Relaxed structures from a DFT study of these cases:
- atomic B on the Pt(111) surface; 2.1 B atoms/nm²
- subsurface interstitial B under the Pt(111) surface; 2.1 B atoms/nm²
- inward diffusion of B at the Pt(111) surface; 2.1 B atoms/nm²
- outward diffusion of B at the Pt(111) surface; 2.1 B atoms/nm²
- the transition state for diffusion of B into the Pt(111) surface; 2.1 B atoms/nm²

They can include metastable forms, forms that only their symmetry keeps from distorting, and reference structures, such as a clean host or a free molecule. Many lattices were held, and may come from another functional. Learned potentials proposed many of the starting structures, and made any amorphous part.

A slab (1 B and 42 Pt atoms), relaxed in rev-vdW-DF2 with the first 14 atoms held:
43
Lattice="7.3901 0 0 -3.695 6.4 0 0 0 24.9" pbc="T T F"
Pt 4.223 0.61 5.5
Pt -0.528 1.524 5.5
Pt 2.111 2.438 5.5
Pt 4.751 3.352 5.5
Pt 0 4.267 5.5
Pt 2.639 5.181 5.5
Pt -2.112 6.095 5.5
Pt 5.807 0.305 7.781
Pt 1.056 1.219 7.781
Pt 3.695 2.133 7.781
Pt -1.056 3.048 7.781
Pt 1.584 3.962 7.781
Pt 4.223 4.876 7.781
Pt -0.528 5.79 7.781
Pt 0.001 0 10.058
Pt 2.642 0.916 10.054
Pt 5.277 1.83 10.054
Pt 0.53 2.738 10.05
Pt 3.168 3.655 10.054
Pt -1.588 4.573 10.05
Pt 1.06 5.49 10.05
Pt 4.225 0.609 12.331
Pt -0.532 1.523 12.327
Pt 2.111 2.438 12.331
Pt 4.752 3.354 12.331
Pt 0.001 4.267 12.3
Pt 2.644 5.178 12.327
Pt -2.109 6.101 12.327
Pt 5.806 0.313 14.615
Pt 1.063 1.217 14.616
Pt 3.696 2.134 14.629
Pt -1.057 3.046 14.597
Pt 1.588 3.962 14.597
Pt 4.218 4.872 14.616
Pt -0.528 5.794 14.597
Pt 0.001 0 16.937
Pt 0.523 2.763 16.902
Pt -1.562 4.567 16.902
Pt 1.043 5.47 16.902
Pt 2.575 0.847 16.986
Pt 5.371 1.806 16.986
Pt 3.143 3.748 16.985
B 3.696 2.134 17.999

A slab (1 B and 42 Pt atoms), relaxed in rev-vdW-DF2 with the first 14 atoms held:
43
Lattice="7.3901 0 0 -3.695 6.4 0 0 0 24.9" pbc="T T F"
Pt 4.223 0.61 5.5
Pt -0.528 1.524 5.5
Pt 2.111 2.438 5.5
Pt 4.751 3.352 5.5
Pt 0 4.267 5.5
Pt 2.639 5.181 5.5
Pt -2.112 6.095 5.5
Pt 5.807 0.305 7.781
Pt 1.056 1.219 7.781
Pt 3.695 2.133 7.781
Pt -1.056 3.048 7.781
Pt 1.584 3.962 7.781
Pt 4.223 4.876 7.781
Pt -0.528 5.79 7.781
Pt 3.168 3.657 10.048
Pt 0.005 0.006 10.053
Pt 2.638 0.916 10.055
Pt 5.282 1.821 10.054
Pt 0.52 2.743 10.054
Pt -1.583 4.57 10.054
Pt 1.057 5.486 10.054
Pt 4.221 0.614 12.327
Pt -0.527 1.525 12.348
Pt 2.106 2.441 12.317
Pt 4.753 3.347 12.317
Pt 0.005 4.267 12.325
Pt 2.645 5.186 12.317
Pt -2.114 6.092 12.326
Pt 5.812 0.311 14.626
Pt 1.05 1.224 14.627
Pt 3.705 2.137 14.605
Pt -1.054 3.044 14.626
Pt 1.58 3.955 14.605
Pt 4.217 4.887 14.605
Pt -0.528 5.792 14.587
Pt 2.65 0.903 16.897
Pt 3.168 3.661 16.912
Pt -1.574 4.593 16.896
Pt 1.037 5.491 16.896
Pt 5.175 1.863 17.018
Pt 0.606 2.825 17.019
Pt 3.724 6.298 17.018
B -0.526 1.528 17.995

A slab (1 B and 42 Pt atoms), relaxed in rev-vdW-DF2 with the first 14 atoms held:
43
Lattice="7.3901 0 0 -3.695 6.4 0 0 0 24.9" pbc="T T F"
Pt 4.223 0.61 5.5
Pt -0.528 1.524 5.5
Pt 2.111 2.438 5.5
Pt 4.751 3.352 5.5
Pt 0 4.267 5.5
Pt 2.639 5.181 5.5
Pt -2.112 6.095 5.5
Pt 5.807 0.305 7.781
Pt 1.056 1.219 7.781
Pt 3.695 2.133 7.781
Pt -1.056 3.048 7.781
Pt 1.584 3.962 7.781
Pt 4.223 4.876 7.781
Pt -0.528 5.79 7.781
Pt -1.583 4.571 10.041
Pt 0.002 0.004 10.052
Pt 2.641 0.915 10.057
Pt 5.274 1.827 10.052
Pt 0.528 2.741 10.057
Pt 3.166 3.657 10.056
Pt 1.059 5.482 10.052
Pt 4.222 0.601 12.324
Pt -0.533 1.528 12.324
Pt 2.113 2.437 12.337
Pt 4.753 3.357 12.319
Pt -0.004 4.264 12.318
Pt 2.648 5.183 12.323
Pt -2.106 6.09 12.319
Pt 5.809 0.303 14.615
Pt 1.026 1.183 14.621
Pt 3.743 2.121 14.621
Pt -1.04 3.053 14.627
Pt 1.571 4.005 14.619
Pt 4.224 4.86 14.628
Pt -0.538 5.798 14.628
B 2.113 2.436 15.975
Pt 5.285 1.815 16.95
Pt -1.578 4.57 16.929
Pt 1.069 5.49 16.95
Pt 7.384 0.003 16.951
Pt 2.667 0.839 17.182
Pt 0.456 2.759 17.184
Pt 3.225 3.713 17.181

A slab (1 B and 42 Pt atoms), relaxed in rev-vdW-DF2 with the first 14 atoms held:
43
Lattice="7.3901 0 0 -3.695 6.4 0 0 0 24.9" pbc="T T F"
Pt 4.223 0.61 5.5
Pt -0.528 1.524 5.5
Pt 2.111 2.438 5.5
Pt 4.751 3.352 5.5
Pt 0 4.267 5.5
Pt 2.639 5.181 5.5
Pt -2.112 6.095 5.5
Pt 5.807 0.305 7.781
Pt 1.056 1.219 7.781
Pt 3.695 2.133 7.781
Pt -1.056 3.048 7.781
Pt 1.584 3.962 7.781
Pt 4.223 4.876 7.781
Pt -0.528 5.79 7.781
Pt 0.507 2.738 10.047
Pt -1.577 4.592 10.047
Pt 1.07 5.469 10.047
Pt 0 -0.001 10.079
Pt 2.638 0.913 10.051
Pt 5.28 1.827 10.051
Pt 3.168 3.658 10.051
Pt 4.238 0.571 12.287
Pt 2.074 2.442 12.288
Pt 4.777 3.381 12.287
Pt 0.001 4.265 12.34
Pt -0.54 1.519 12.366
Pt 2.649 5.168 12.367
Pt -2.106 6.106 12.367
Pt 3.698 2.129 14.43
Pt 5.794 0.319 14.67
Pt 1.081 1.219 14.669
Pt -1.051 3.027 14.661
Pt 1.6 3.968 14.662
Pt 4.218 4.85 14.67
Pt -0.54 5.793 14.662
B 3.697 2.117 16.391
Pt 0.559 2.744 16.969
Pt -1.582 4.538 16.97
Pt 1.041 5.496 16.972
Pt -3.689 6.393 16.957
Pt 3.12 3.779 17.347
Pt 2.559 0.794 17.361
Pt 5.423 1.804 17.35

A slab (1 B and 42 Pt atoms), relaxed in rev-vdW-DF2 with the first 14 atoms held:
43
Lattice="7.3901 0 0 -3.695 6.4 0 0 0 24.9" pbc="T T F"
Pt 4.223 0.61 5.5
Pt -0.528 1.524 5.5
Pt 2.111 2.438 5.5
Pt 4.751 3.352 5.5
Pt 0 4.267 5.5
Pt 2.639 5.181 5.5
Pt -2.112 6.095 5.5
Pt 5.807 0.305 7.781
Pt 1.056 1.219 7.781
Pt 3.695 2.133 7.781
Pt -1.056 3.048 7.781
Pt 1.584 3.962 7.781
Pt 4.223 4.876 7.781
Pt -0.528 5.79 7.781
Pt -1.583 4.572 10.049
Pt 2.654 0.924 10.057
Pt 5.285 1.821 10.055
Pt 0.529 2.726 10.057
Pt 3.152 3.665 10.057
Pt 1.059 5.495 10.055
Pt 3.685 6.398 10.055
Pt 4.702 3.303 12.309
Pt 0.072 4.25 12.308
Pt -2.129 6.166 12.308
Pt 4.231 0.597 12.378
Pt -0.541 1.528 12.379
Pt 2.114 2.439 12.375
Pt 2.651 5.195 12.378
B -1.581 4.574 13.557
Pt 5.811 0.308 14.692
Pt 1.076 1.225 14.696
Pt 3.689 2.15 14.696
Pt 1.582 3.95 14.695
Pt -1.033 2.977 14.773
Pt 4.153 4.902 14.774
Pt -0.468 5.846 14.772
Pt 0.003 0.027 17.052
Pt 2.631 0.928 17.055
Pt 5.267 1.819 17.051
Pt 0.55 2.757 17.056
Pt 3.173 3.644 17.056
Pt -1.577 4.576 17.053
Pt 1.083 5.482 17.05

A slab (1 B and 42 Pt atoms), relaxed in rev-vdW-DF2 with the first 14 atoms held:
43
Lattice="7.3901 0 0 -3.695 6.4 0 0 0 24.9" pbc="T T F"
Pt 4.223 0.61 5.5
Pt -0.528 1.524 5.5
Pt 2.111 2.438 5.5
Pt 4.751 3.352 5.5
Pt 0 4.267 5.5
Pt 2.639 5.181 5.5
Pt -2.112 6.095 5.5
Pt 5.807 0.305 7.781
Pt 1.056 1.219 7.781
Pt 3.695 2.133 7.781
Pt -1.056 3.048 7.781
Pt 1.584 3.962 7.781
Pt 4.223 4.876 7.781
Pt -0.528 5.79 7.781
Pt 0.523 2.743 10.043
Pt 1.063 5.482 10.044
Pt 0.002 0.002 10.064
Pt 2.64 0.917 10.051
Pt 5.28 1.833 10.054
Pt 3.171 3.663 10.063
Pt -1.584 4.576 10.062
Pt 4.237 0.605 12.308
Pt -0.518 1.521 12.334
Pt 2.116 2.444 12.315
Pt 4.755 3.348 12.338
Pt 0.01 4.26 12.317
Pt 2.641 5.194 12.344
Pt -2.093 6.095 12.332
Pt 1.101 1.198 14.599
Pt 3.746 2.135 14.611
Pt -1.02 3.008 14.626
Pt 1.594 3.949 14.621
Pt 4.247 4.86 14.613
Pt -0.52 5.768 14.599
Pt 5.824 0.276 14.672
B 4.332 2.515 16.591
Pt 0.554 2.542 16.94
Pt 0.618 5.208 16.944
Pt -3.186 6.266 16.93
Pt 2.877 1.034 17.011
Pt -1.758 4.044 17.086
Pt 2.934 3.967 17.102
Pt 5.604 1.077 17.275

A slab (1 B and 42 Pt atoms), relaxed in rev-vdW-DF2 with the first 14 atoms held:
43
Lattice="7.3901 0 0 -3.695 6.4 0 0 0 24.9" pbc="T T F"
Pt 4.223 0.61 5.5
Pt -0.528 1.524 5.5
Pt 2.111 2.438 5.5
Pt 4.751 3.352 5.5
Pt 0 4.267 5.5
Pt 2.639 5.181 5.5
Pt -2.112 6.095 5.5
Pt 5.807 0.305 7.781
Pt 1.056 1.219 7.781
Pt 3.695 2.133 7.781
Pt -1.056 3.048 7.781
Pt 1.584 3.962 7.781
Pt 4.223 4.876 7.781
Pt -0.528 5.79 7.781
Pt 2.634 0.91 10.049
Pt 5.276 1.831 10.048
Pt 0.523 2.739 10.048
Pt 1.056 5.483 10.05
Pt 3.166 3.656 10.06
Pt -1.591 4.57 10.062
Pt 3.691 6.398 10.062
Pt 4.223 0.605 12.309
Pt -0.534 1.524 12.328
Pt 2.104 2.446 12.312
Pt 4.747 3.346 12.34
Pt -0.004 4.265 12.318
Pt 2.64 5.188 12.335
Pt -2.102 6.096 12.335
Pt 5.819 0.299 14.633
Pt 1.103 1.238 14.589
Pt 3.727 2.145 14.599
Pt -1.043 3.023 14.626
Pt 1.602 3.987 14.6
Pt 4.245 4.889 14.617
Pt -0.54 5.796 14.625
Pt 0.699 2.767 16.894
Pt 0.736 5.441 16.942
Pt 0.685 0.107 16.977
Pt 3.049 1.305 17.047
Pt 3.057 4.217 17.029
Pt -1.639 4.253 17.018
Pt 5.756 1.325 17.134
B 4.398 2.784 17.527

A slab (1 B and 42 Pt atoms), relaxed in rev-vdW-DF2 with the first 14 atoms held:
43
Lattice="7.3901 0 0 -3.695 6.4 0 0 0 24.9" pbc="T T F"
Pt 4.223 0.61 5.5
Pt -0.528 1.524 5.5
Pt 2.111 2.438 5.5
Pt 4.751 3.352 5.5
Pt 0 4.267 5.5
Pt 2.639 5.181 5.5
Pt -2.112 6.095 5.5
Pt 5.807 0.305 7.781
Pt 1.056 1.219 7.781
Pt 3.695 2.133 7.781
Pt -1.056 3.048 7.781
Pt 1.584 3.962 7.781
Pt 4.223 4.876 7.781
Pt -0.528 5.79 7.781
Pt 0.01 0.008 10.042
Pt 3.157 3.661 10.042
Pt -1.58 4.559 10.042
Pt 2.645 0.912 10.063
Pt 5.275 1.826 10.063
Pt 0.528 2.743 10.064
Pt 1.057 5.49 10.063
Pt -0.526 1.523 12.34
Pt 2.113 2.439 12.341
Pt 4.737 3.353 12.313
Pt 0 4.266 12.341
Pt 2.647 5.193 12.314
Pt -2.103 6.083 12.313
Pt 4.224 0.61 12.357
Pt 5.796 0.303 14.648
Pt 1.068 1.164 14.64
Pt 3.7 2.127 14.648
Pt -1.113 3.062 14.639
Pt 1.624 4.002 14.641
Pt 4.222 4.876 14.622
Pt -0.527 5.799 14.649
B 0.525 2.743 15.814
Pt 2.646 0.918 16.995
Pt 5.279 1.819 16.996
Pt 3.162 3.672 16.981
Pt -1.593 4.558 16.981
Pt 1.049 5.489 16.996
Pt -3.679 6.398 16.98
Pt 0.529 2.743 17.715
